Relaxed surfaces of Ba2Pt2Pd (Cmce)

Miller indices refer to the conventional cell with roughly a = 5.6 Å, b = 10.7 Å, c = 8.5 Å. A slab's termination, or an adsorbate's site, needn't be the most stable one. Unless it was free, the lattice is the bulk crystal's, which may come from another functional.

A (010) slab (8 Ba, 4 Pd and 8 Pt atoms), relaxed in r2SCAN:
20
Lattice="5.5514 0 0 0 8.5349 0 0 0 24.3974" pbc="T T F"
Ba 2.776 0.439 7.821
Ba 0 3.829 7.821
Pt 1.388 6.401 8.79
Pt 4.164 6.401 8.79
Pd 2.776 4.277 9.619
Pd 0 8.525 9.619
Pt 1.388 2.134 10.327
Pt 4.164 2.134 10.327
Ba 0 5.043 11.284
Ba 2.776 7.759 11.284
Ba 0 0.776 13.113
Ba 2.776 3.491 13.113
Pt 1.388 6.401 14.071
Pt 4.164 6.401 14.071
Pd 2.776 0.01 14.778
Pd 0 4.258 14.778
Pt 1.388 2.134 15.607
Pt 4.164 2.134 15.607
Ba 2.776 4.706 16.576
Ba 0 8.096 16.576

A (010) slab with N added as an adsorbate (8 Ba, 1 N, 4 Pd and 8 Pt atoms), relaxed in r2SCAN with the first 10 atoms held:
21
Lattice="5.5514 0 0 0 8.5349 0 0 0 24.3974" pbc="T T F"
Ba 2.776 0.439 6.571
Ba 0 3.829 6.571
Pt 1.388 6.401 7.54
Pt 4.164 6.401 7.54
Pd 2.776 4.277 8.369
Pd 0 8.525 8.369
Pt 1.388 2.134 9.077
Pt 4.164 2.134 9.077
Ba 0 5.043 10.034
Ba 2.776 7.759 10.034
Ba 0.002 0.79 11.923
Ba 2.777 3.501 11.879
Pt 1.376 6.436 12.759
Pt 4.18 6.436 12.753
Pd 0.001 4.269 13.511
Pd 2.782 8.48 13.682
Pt 1.339 2.221 14.565
Pt 4.219 2.215 14.569
Ba 2.786 4.951 15.234
N 2.775 1.051 15.378
Ba 0.02 8.185 15.569
